Relaxed structures from a DFT study of interstitial H in BAs (F-43m)

They can include metastable forms and reference structures, such as a clean host or a free molecule. Learned potentials proposed many of the starting structures, and made any amorphous part.

A periodic cell (As128B128H, charge +1), relaxed in HSE06:
257
Lattice="-9.5423 9.5423 9.5423 9.5423 -9.5423 9.5423 9.5423 9.5423 -9.5423" pbc="T T T"
B 9.54 7.164 -7.159
B 7.154 9.546 -7.155
As 8.35 5.973 -5.967
As 5.96 8.356 -5.962
B 4.774 4.772 -4.771
B 9.534 4.769 -4.768
B 7.152 7.159 -4.77
B 11.926 7.156 -4.772
B 4.768 9.545 -4.768
B 9.54 9.542 -4.771
As 3.579 3.578 -3.579
As 8.35 3.577 -3.571
As 13.132 3.578 -3.565
As 5.964 5.964 -3.577
As 10.734 5.965 -3.578
As 3.577 8.35 -3.577
As 8.349 8.35 -3.578
As 5.963 10.736 -3.577
As 3.579 13.12 -3.579
B 4.772 2.387 -2.385
B 9.544 2.383 -2.38
B 14.32 2.384 -2.378
B 2.386 4.772 -2.387
B 7.155 4.771 -2.383
B 11.927 4.77 -2.384
B 4.77 7.157 -2.385
B 9.54 7.156 -2.385
B 2.383 9.543 -2.385
B 7.155 9.542 -2.385
B 4.771 11.929 -2.384
B 2.389 14.316 -2.388
As 3.579 1.193 -1.193
As 8.348 1.192 -1.189
As 13.122 1.195 -1.187
As 1.193 3.578 -1.194
As 5.963 3.578 -1.191
As 10.735 3.579 -1.19
As 3.578 5.963 -1.193
As 8.349 5.964 -1.191
As 5.964 8.348 -1.193
As 10.734 8.349 -1.193
As 3.58 10.733 -1.194
As 8.349 10.734 -1.193
B 0 0.003 -0.002
B 4.771 0 0
B 9.54 0 0.003
B 14.312 0.004 0.004
B 2.386 2.386 -0.001
B 7.156 2.386 0.001
B 11.927 2.387 0.003
B 0 4.77 -0.001
B 4.77 4.771 0
B 9.542 4.772 0.001
B 2.385 7.155 0.001
B 7.157 7.156 0
B 4.772 9.54 0.002
B 2.391 11.93 0.004
As 3.579 -1.192 1.194
As 8.348 -1.193 1.194
As 13.108 -1.181 1.193
As 17.89 -1.185 1.192
As 1.192 1.194 1.192
As 5.963 1.192 1.193
As 10.731 1.196 1.194
As 15.506 1.196 1.195
As -1.193 3.578 1.193
As 3.578 3.577 1.192
As 8.349 3.578 1.193
As 13.12 3.579 1.194
As 1.193 5.961 1.192
As 5.967 5.96 1.192
As 10.736 5.965 1.193
As -1.192 8.342 1.194
As 3.59 8.336 1.193
As 8.35 8.349 1.192
As 1.228 10.696 1.185
As 5.966 10.734 1.193
As 3.584 13.119 1.194
As 1.199 15.517 1.201
H -0.876 12.259 2.052
B 9.54 -2.386 2.387
B 14.29 -2.364 2.394
B 2.384 0 2.384
B 7.155 -0.001 2.385
B 11.921 0.006 2.388
B -0.002 2.385 2.384
B 4.77 2.384 2.384
B 9.54 2.387 2.386
B 14.312 2.387 2.387
B -2.387 4.77 2.385
B 2.385 4.768 2.385
B 7.158 4.769 2.385
B 11.928 4.772 2.385
B 4.778 7.149 2.387
B 0.002 7.151 2.388
B 9.543 7.157 2.384
B -2.375 9.538 2.387
B 2.408 9.518 2.396
B 7.158 9.542 2.385
B 4.775 11.926 2.388
B 2.391 14.31 2.383
B 0.169 11.754 2.559
As 3.58 -3.578 3.581
As 8.349 -3.578 3.58
As 13.116 -3.578 3.581
As 1.193 -1.189 3.579
As 5.963 -1.194 3.578
As 10.733 -1.193 3.579
As -1.194 1.194 3.579
As 3.577 1.192 3.576
As 8.348 1.192 3.577
As 13.119 1.195 3.579
As -3.579 3.578 3.579
As 1.189 3.577 3.575
As 5.963 3.577 3.575
As 10.735 3.579 3.577
As -1.194 5.96 3.579
As 3.58 5.958 3.576
As 8.35 5.964 3.576
As -3.579 8.347 3.58
As 1.201 8.331 3.586
As 5.966 8.349 3.576
As 3.588 10.73 3.583
As 1.227 13.128 3.617
As -1.183 10.658 3.655
B 4.772 -4.773 4.773
B 9.541 -4.771 4.772
B 7.155 -2.386 4.772
B 11.925 -2.385 4.774
B 4.768 -0.003 4.768
B 9.54 0 4.771
B -2.387 2.386 4.772
B 2.378 2.383 4.765
B 7.154 2.384 4.768
B 11.927 2.388 4.771
B -4.771 4.771 4.771
B -0.002 4.768 4.771
B 4.769 4.767 4.767
B 9.542 4.773 4.768
B 2.392 7.145 4.776
B -2.385 7.152 4.774
B 7.158 7.159 4.766
B -4.77 9.543 4.77
B 0.022 9.493 4.821
B 4.777 9.539 4.775
B -2.375 11.926 4.776
B 2.408 11.917 4.795
As 8.35 -5.963 5.964
As 5.964 -3.578 5.965
As 10.734 -3.578 5.965
As 3.577 -1.194 5.964
As 8.349 -1.193 5.963
As 1.191 1.192 5.964
As 5.96 1.19 5.958
As 10.735 1.192 5.96
As -1.194 3.577 5.965
As 3.566 3.578 5.953
As 8.348 3.579 5.956
As -3.58 5.961 5.965
As 1.189 5.958 5.966
As 5.958 5.971 5.952
As 10.737 5.964 5.96
As -5.963 8.35 5.964
As -1.194 8.324 5.99
As 3.579 8.349 5.965
As 8.348 8.356 5.958
As -3.579 10.733 5.967
As 1.201 10.727 5.982
As 5.966 10.737 5.964
B 4.748 2.377 7.135
B 9.54 2.387 7.149
B 7.149 4.776 7.139
B 9.551 7.17 7.144
B 9.543 -7.156 7.156
B 7.157 -4.772 7.157
B 4.77 -2.386 7.156
B 9.54 -2.386 7.157
B 2.383 -0.003 7.156
B 7.152 -0.001 7.155
B -0.002 2.384 7.157
B -2.386 4.769 7.158
B 2.379 4.767 7.155
B 0.001 7.141 7.172
B -4.77 7.157 7.156
B 4.769 7.158 7.156
B -7.155 9.544 7.155
B -2.385 9.54 7.161
B 2.392 9.537 7.168
B 7.158 9.547 7.155
As 8.35 -8.347 8.349
As 8.349 -3.58 8.35
As 5.964 -1.194 8.35
As 10.734 -1.194 8.348
As 3.574 1.19 8.349
As 8.35 1.196 8.34
As 5.919 3.596 8.305
As 10.741 3.57 8.339
As -5.962 5.964 8.35
As 3.564 5.971 8.343
As 8.332 5.993 8.321
As -8.347 8.354 8.349
As 5.958 8.361 8.343
As 5.967 -5.963 8.353
As 3.578 -3.578 8.35
As -3.578 3.577 8.35
As 1.189 3.576 8.35
As -1.194 5.955 8.358
As -3.58 8.348 8.352
As 1.189 8.348 8.355
B 7.158 -7.156 9.544
B 4.77 -4.772 9.542
B 2.386 -2.385 9.542
B 7.155 -2.388 9.542
B -0.001 -0.001 9.542
B 4.774 0 9.541
B 9.534 -0.003 9.545
B -2.386 2.384 9.543
B 2.382 2.384 9.541
B 7.105 2.385 9.485
B -4.769 4.771 9.542
B -0.001 4.766 9.548
B 4.751 4.779 9.534
B 9.574 4.807 9.506
B -7.153 7.159 9.539
B -2.386 7.155 9.544
B 2.379 7.159 9.546
B 7.149 7.175 9.537
As 8.15 3.791 10.523
As 5.963 -3.58 10.735
As 3.579 -1.192 10.736
As 1.191 1.192 10.735
As 5.962 1.199 10.741
As -1.194 3.575 10.738
As 3.571 3.58 10.733
As -3.578 5.963 10.737
As 1.189 5.963 10.738
As 5.919 6.008 10.717
B 4.772 -2.386 11.927
B 2.386 0 11.927
B 0 2.384 11.929
B 4.765 2.388 11.925
B -2.386 4.771 11.929
B 2.382 4.772 11.93
B 7.105 4.828 11.928
B -4.771 7.156 11.927
As 3.579 -3.578 13.121
As 1.193 -1.193 13.12
As -1.193 1.193 13.12
As 3.576 1.192 13.121
As -3.577 3.578 13.122
As 1.191 3.578 13.122
As 5.962 3.572 13.115
B 2.388 -2.384 14.312
B 0.002 0.003 14.311
B -2.384 2.386 14.314
B 2.386 2.387 14.313
As 1.193 1.194 15.506

A periodic cell (As128B128H, net moment 1 μB), relaxed in HSE06:
257
Lattice="-9.5423 9.5423 9.5423 9.5423 -9.5423 9.5423 9.5423 9.5423 -9.5423" pbc="T T T"
As 10.731 8.349 -5.962
As 8.345 10.731 -5.966
As 5.963 13.117 -5.962
B 7.147 7.111 -4.816
B 9.527 9.537 -4.768
B 7.152 11.913 -4.768
As 13.118 3.58 -3.578
As 5.953 5.948 -3.589
As 10.731 5.966 -3.578
As 8.324 8.291 -3.637
As 5.905 10.71 -3.637
As 3.58 13.117 -3.578
B 6.949 9.335 -2.593
B 4.771 2.383 -2.383
B 9.542 2.385 -2.387
B 14.312 2.387 -2.386
B 7.152 4.767 -2.39
B 11.925 4.773 -2.386
B 4.726 7.111 -2.395
B 9.527 7.159 -2.39
B 4.773 11.913 -2.39
B 2.387 14.31 -2.386
H 7.644 10.03 -1.898
As 3.577 1.191 -1.191
As 8.348 1.193 -1.194
As 13.119 1.194 -1.194
As 17.89 1.192 -1.192
As 5.962 3.576 -1.192
As 10.733 3.58 -1.194
As 3.552 5.938 -1.195
As 8.345 5.962 -1.197
As 1.191 8.348 -1.192
As 5.905 8.291 -1.218
As 3.576 10.731 -1.197
As 1.194 13.119 -1.194
B 0 -0.001 0
B 4.77 0 0.002
B 14.313 0.002 -0.003
B 2.383 2.383 0.001
B 7.155 2.385 0
B 11.925 2.387 -0.002
B -0.003 4.769 0.001
B 4.767 4.768 -0.001
B 9.54 4.772 -0.002
B 2.382 7.153 -0.001
B 7.152 7.159 -0.015
B -0.001 9.541 0
B 4.773 9.537 -0.015
B 2.386 11.926 -0.002
B 0.001 14.311 -0.002
As 3.576 -1.192 1.195
As 8.347 -1.191 1.193
As 1.191 1.191 1.194
As 5.962 1.193 1.194
As 10.725 1.194 1.184
As 15.504 1.193 1.191
As -1.195 3.577 1.194
As 3.576 3.576 1.194
As 8.348 3.58 1.191
As 13.119 3.58 1.191
As 1.19 5.962 1.194
As 5.963 5.966 1.189
As 10.733 5.966 1.191
As -1.193 8.348 1.194
As 3.58 8.349 1.189
As 8.347 8.357 1.187
As 1.194 10.734 1.191
As 5.971 10.733 1.187
As 3.58 13.119 1.191
As 1.194 15.504 1.191
As -1.193 17.89 1.191
B 4.768 -2.383 2.387
B 9.539 -2.379 2.389
B 2.382 0 2.388
B 7.154 0.001 2.386
B 11.911 0.001 2.369
B 16.695 -0.004 2.381
B -0.003 2.383 2.387
B 4.769 2.385 2.387
B 9.54 2.387 2.383
B 14.309 2.384 2.383
B -2.386 4.768 2.388
B 2.384 4.77 2.387
B 7.156 4.773 2.383
B 11.926 4.773 2.384
B -0.001 7.155 2.387
B 4.772 7.158 2.383
B 9.541 7.161 2.382
B -2.384 9.54 2.386
B 2.387 9.542 2.383
B 7.16 9.546 2.386
B 0.001 11.925 2.383
B 4.775 11.927 2.382
B 2.387 14.312 2.384
B -0.001 16.695 2.383
As 3.576 -3.578 3.579
As 8.349 -3.558 3.598
As 5.962 -1.19 3.581
As 10.729 -1.19 3.576
As 15.496 -1.203 3.562
As 3.576 1.194 3.581
As 8.348 1.194 3.578
As 13.094 1.19 3.553
As 1.19 3.576 3.581
As 5.964 3.58 3.576
As 10.733 3.58 3.577
As -1.192 5.962 3.581
As 3.579 5.965 3.577
As 8.35 5.967 3.576
As -3.576 8.348 3.581
As 1.194 8.35 3.576
As 5.965 8.351 3.577
As -1.192 10.733 3.578
As 3.581 10.736 3.576
As -3.576 13.115 3.576
As 1.194 13.119 3.577
As -1.196 15.48 3.553
B 14.268 -0.009 4.726
B 4.768 -4.77 4.774
B 9.539 -4.768 4.778
B 2.383 -2.384 4.772
B 7.155 -2.373 4.783
B 11.916 -2.391 4.766
B 4.769 0.002 4.773
B 9.539 0.002 4.771
B 2.382 2.385 4.775
B 7.156 2.387 4.77
B 11.924 2.384 4.767
B -4.77 4.769 4.773
B -0.001 4.768 4.775
B 4.773 4.772 4.768
B 9.542 4.773 4.77
B -2.384 7.155 4.773
B 2.387 7.159 4.768
B 7.158 7.158 4.769
B -4.759 9.54 4.783
B 0.001 9.542 4.77
B 4.772 9.544 4.769
B -2.384 11.925 4.771
B 2.387 11.928 4.77
B -0.001 14.31 4.767
As 8.347 -5.964 5.966
As 5.962 -3.576 5.967
As 10.729 -3.581 5.967
As 3.576 -1.191 5.966
As 8.348 -1.187 5.97
As 13.104 -1.203 5.954
As 1.187 1.19 5.971
As 5.964 1.194 5.964
As 10.733 1.193 5.962
As -1.196 3.573 5.971
As 3.582 3.583 5.964
As 8.349 3.579 5.962
As -3.577 5.962 5.966
As 1.197 5.968 5.964
As 5.966 5.966 5.962
As 10.737 5.962 5.965
As -5.962 8.348 5.967
As -1.192 8.349 5.964
As 8.35 8.349 5.964
As 3.58 8.352 5.962
As -3.572 10.734 5.97
As 1.193 10.735 5.962
As 5.963 10.736 5.964
As -5.967 13.115 5.967
As -1.193 13.119 5.962
B 7.154 -4.77 7.158
B 11.911 -4.787 7.157
B 4.769 -2.384 7.159
B 9.539 -2.385 7.159
B 2.385 0.003 7.16
B 7.156 0.003 7.159
B 11.923 -0.004 7.153
B 4.772 2.387 7.156
B 9.542 2.386 7.156
B 0.066 2.452 7.16
B -2.383 4.771 7.16
B 2.421 4.807 7.154
B 7.158 4.772 7.155
B -4.77 7.155 7.159
B 0.001 7.158 7.156
B 4.783 7.169 7.155
B 9.543 7.156 7.156
B -7.156 9.54 7.158
B -2.383 9.541 7.159
B 2.386 9.544 7.155
B 7.159 9.545 7.156
As 5.962 -5.963 8.35
As 1.187 -1.186 8.347
As 8.349 1.192 8.348
As -3.571 3.573 8.347
As 5.966 3.578 8.347
As 3.598 5.984 8.349
As 8.351 5.963 8.348
As -8.349 8.348 8.35
As 1.192 8.352 8.347
As 5.97 8.356 8.348
As 10.725 -5.973 8.351
As 3.576 -3.576 8.35
As 8.348 -3.579 8.351
As 5.964 -1.193 8.351
As 3.582 1.195 8.352
As 1.245 3.631 8.356
As -5.962 5.962 8.35
As -1.191 5.968 8.352
As -3.579 8.349 8.351
As -0.89 1.496 8.653
B 7.155 -7.157 9.542
B 4.769 -4.77 9.542
B 2.382 -2.381 9.542
B 7.156 -2.387 9.544
B 4.772 -0.001 9.544
B 7.157 2.381 9.538
B -4.767 4.768 9.542
B 4.777 4.774 9.539
B -7.156 7.155 9.542
B -2.387 7.158 9.544
B 2.388 7.163 9.539
B 7.159 7.157 9.54
B -0.005 9.543 9.538
B 0.066 0.003 9.609
B 2.403 2.394 9.551
B -2.383 2.452 9.609
B 0.008 4.789 9.551
As 5.964 -3.581 10.737
As 3.582 -1.193 10.74
As 5.966 1.19 10.735
As 3.59 3.583 10.74
As 8.35 3.569 10.726
As -3.579 5.968 10.74
As 1.198 5.976 10.74
As 5.967 5.961 10.73
As 3.575 8.353 10.73
As 1.245 1.199 10.788
As -1.187 3.631 10.788
B 4.773 -2.388 11.929
B 0.008 2.394 11.945
B 4.777 2.382 11.931
B 2.386 4.772 11.929
B 7.157 4.755 11.912
B 4.765 7.151 11.916
B 2.421 -0.002 11.963
B -2.388 4.807 11.964
As 3.579 -3.58 13.121
As 1.197 -1.193 13.125
As -1.191 1.195 13.125
As 3.598 1.192 13.141
As -3.579 3.583 13.125
As 1.198 3.583 13.133
As 3.576 5.962 13.119
B 2.387 -2.388 14.316
B 0.001 -0.001 14.315
B -2.387 2.387 14.315
B 2.388 2.382 14.32
B 4.765 4.76 14.308
As 1.192 1.19 15.509
B -0.005 2.381 16.7

A periodic cell (As128B128H, charge -1), relaxed in HSE06:
257
Lattice="-9.5423 9.5423 9.5423 9.5423 -9.5423 9.5423 9.5423 9.5423 -9.5423" pbc="T T T"
As 8.35 8.35 -8.351
B 9.503 7.145 -7.145
B 7.144 9.504 -7.145
As 8.348 5.951 -5.951
As 13.114 5.966 -5.966
As 5.951 8.348 -5.951
As 10.719 8.34 -5.971
As 8.339 10.719 -5.971
As 5.965 13.114 -5.966
B 4.768 4.768 -4.768
B 9.534 4.759 -4.759
B 14.309 4.774 -4.774
B 7.151 7.151 -4.768
B 11.92 7.158 -4.774
B 4.759 9.535 -4.759
B 9.539 9.539 -4.773
B 7.158 11.92 -4.774
B 4.773 14.309 -4.774
As 3.575 3.576 -3.576
As 8.35 3.571 -3.571
As 13.119 3.579 -3.579
As 5.962 5.962 -3.575
As 10.731 5.961 -3.579
As 8.346 8.347 -3.58
As 3.57 8.35 -3.571
As 5.96 10.732 -3.579
As 3.578 13.119 -3.579
B 4.776 2.384 -2.384
B 9.541 2.381 -2.381
B 14.312 2.386 -2.386
B 2.384 4.777 -2.384
B 7.158 4.77 -2.384
B 11.925 4.771 -2.386
B 4.77 7.158 -2.384
B 9.541 7.157 -2.386
B 2.38 9.541 -2.381
B 7.156 9.542 -2.386
B 4.771 11.926 -2.386
B 2.386 14.312 -2.386
As 3.586 1.193 -1.193
As 8.349 1.191 -1.191
As 13.123 1.19 -1.191
As 1.193 3.586 -1.193
As 5.967 3.582 -1.192
As 10.735 3.576 -1.192
As 3.581 5.968 -1.192
As 8.351 5.965 -1.193
As 1.19 8.349 -1.191
As 5.965 8.351 -1.193
As 3.576 10.735 -1.192
As 1.19 13.123 -1.191
H 1.102 1.103 -1.103
B 0.409 0.409 -0.41
B 4.775 0.001 -0.001
B 9.542 0 -0.001
B 14.315 -0.003 0.003
B 2.432 2.432 0.026
B 7.157 2.386 0.001
B 11.929 2.384 -0.001
B 16.688 2.383 0.003
B 0 4.775 -0.001
B 4.792 4.792 0.002
B 9.543 4.771 0
B 2.386 7.158 0.001
B 7.164 7.164 0.001
B 0 9.542 -0.001
B 4.77 9.543 0
B 2.384 11.929 -0.001
B -0.003 14.316 0.003
B 2.382 16.688 0.003
As 3.572 -1.191 1.191
As 8.348 -1.189 1.189
As 13.121 -1.195 1.195
As 1.242 1.243 1.225
As 5.964 1.194 1.194
As 10.736 1.192 1.192
As 15.512 1.177 1.202
As -1.191 3.572 1.19
As 3.613 3.613 1.198
As 8.35 3.579 1.194
As 13.123 3.574 1.192
As 1.194 5.964 1.194
As 5.976 5.977 1.194
As 10.736 5.963 1.192
As -1.19 8.349 1.189
As 3.578 8.351 1.194
As 8.353 8.353 1.193
As 1.191 10.736 1.192
As 5.962 10.736 1.192
As -1.196 13.122 1.195
As 3.573 13.123 1.192
As 1.176 15.513 1.202
B 4.766 -2.383 2.383
B 9.541 -2.378 2.378
B 14.309 -2.391 2.391
B 2.382 -0.003 2.396
B 7.156 0.002 2.386
B 11.928 -0.001 2.385
B -0.003 2.383 2.396
B 4.777 2.392 2.39
B 9.543 2.385 2.385
B 14.315 2.378 2.384
B -2.384 4.767 2.383
B 2.391 4.778 2.39
B 7.16 4.774 2.388
B 11.93 4.767 2.382
B 0.002 7.157 2.386
B 4.774 7.16 2.388
B 9.544 7.156 2.385
B -2.379 9.541 2.378
B 2.384 9.543 2.385
B 7.156 9.544 2.385
B -0.001 11.928 2.385
B 4.766 11.93 2.382
B -2.392 14.31 2.391
B 2.377 14.316 2.384
As 8.348 -3.566 3.566
As 13.117 -3.58 3.58
As 5.961 -1.191 3.577
As 10.734 -1.191 3.577
As 3.58 1.192 3.581
As 8.349 1.194 3.579
As 13.12 1.19 3.581
As 1.192 3.58 3.581
As 5.968 3.58 3.583
As 10.736 3.576 3.577
As -1.191 5.961 3.577
As 3.58 5.969 3.583
As 8.351 5.966 3.581
As 13.122 5.959 3.573
As -3.566 8.348 3.565
As 1.193 8.35 3.579
As 5.965 8.352 3.581
As -1.192 10.735 3.577
As 3.576 10.736 3.577
As -3.581 13.118 3.58
As 1.189 13.121 3.581
As 5.958 13.122 3.573
B 9.539 -4.75 4.75
B -4.751 9.54 4.75
B 7.154 -2.382 4.768
B 11.925 -2.384 4.772
B 4.772 0.003 4.773
B 9.542 0.001 4.771
B 2.386 2.386 4.772
B 7.16 2.388 4.775
B 11.927 2.384 4.771
B 0.003 4.773 4.773
B 4.773 4.774 4.775
B 9.545 4.769 4.769
B -2.383 7.154 4.768
B 2.387 7.16 4.775
B 7.159 7.159 4.775
B 0 9.542 4.771
B 4.768 9.545 4.769
B -2.385 11.926 4.772
B 2.383 11.928 4.771
As 8.344 -5.929 5.929
As -5.93 8.344 5.929
As 5.958 -3.574 5.962
As 10.733 -3.575 5.96
As 3.573 -1.192 5.961
As 8.348 -1.192 5.963
As 1.19 1.19 5.961
As 5.965 1.194 5.966
As 10.734 1.193 5.966
As -1.192 3.574 5.961
As 3.578 3.579 5.965
As 8.35 3.581 5.968
As -3.574 5.959 5.962
As 1.193 5.965 5.966
As 5.965 5.966 5.97
As 10.734 5.962 5.962
As -1.192 8.348 5.963
As 3.581 8.35 5.968
As 8.351 8.352 5.97
As -3.575 10.734 5.96
As 1.193 10.734 5.966
As 5.961 10.735 5.962
B 9.515 -7.11 7.109
B -7.11 9.516 7.11
B 7.152 -4.765 7.151
B 4.766 -2.382 7.154
B 9.54 -2.385 7.156
B 2.384 0.001 7.155
B 7.157 0.001 7.157
B 0 2.384 7.155
B 4.771 2.386 7.158
B 9.543 2.387 7.158
B -2.382 4.767 7.154
B 2.385 4.771 7.158
B 7.158 4.773 7.164
B 9.539 7.146 7.159
B -4.765 7.152 7.151
B 0.001 7.157 7.157
B 4.773 7.158 7.164
B -2.385 9.541 7.156
B 2.386 9.543 7.158
B 7.145 9.539 7.159
As 8.316 -8.3 8.3
As 5.961 -5.962 8.35
As 3.576 -3.577 8.348
As 8.348 -3.578 8.348
As 1.191 -1.193 8.348
As 5.962 -1.192 8.348
As -1.193 1.192 8.348
As 3.576 1.192 8.349
As -3.578 3.576 8.348
As 1.191 3.576 8.349
As -5.963 5.961 8.35
As -1.193 5.963 8.348
As -8.3 8.317 8.3
As -3.578 8.348 8.348
As 8.349 1.194 8.35
As 5.96 3.578 8.352
As 3.578 5.961 8.352
As 8.339 5.97 8.365
As 1.193 8.35 8.35
As 5.97 8.34 8.365
B 4.768 -4.77 9.539
B 2.384 -2.385 9.541
B 7.156 -2.386 9.54
B 0 0 9.542
B 4.77 0 9.541
B -2.386 2.385 9.541
B 2.38 2.381 9.543
B 7.156 2.386 9.543
B -4.77 4.769 9.539
B 0 4.771 9.541
B 4.759 4.759 9.55
B -2.386 7.156 9.54
B 2.385 7.157 9.543
B 7.144 7.145 9.581
As 5.965 -3.581 10.733
As 3.578 -1.194 10.734
As 1.19 1.191 10.735
As 5.965 1.192 10.733
As -1.194 3.579 10.734
As 3.57 3.571 10.734
As -3.582 5.965 10.733
As 1.192 5.965 10.733
As 5.95 5.951 10.736
B 4.774 -2.388 11.924
B 2.386 -0.002 11.927
B -0.002 2.386 11.927
B 4.77 2.383 11.926
B -2.388 4.774 11.924
B 2.383 4.77 11.926
As 1.194 -1.194 13.12
As -1.195 1.194 13.12
As 3.581 1.191 13.117
As 1.191 3.582 13.117
B 2.391 -2.39 14.307
B 0 0.001 14.309
B -2.391 2.391 14.307
B 2.384 2.384 14.308
As 1.193 1.193 15.498
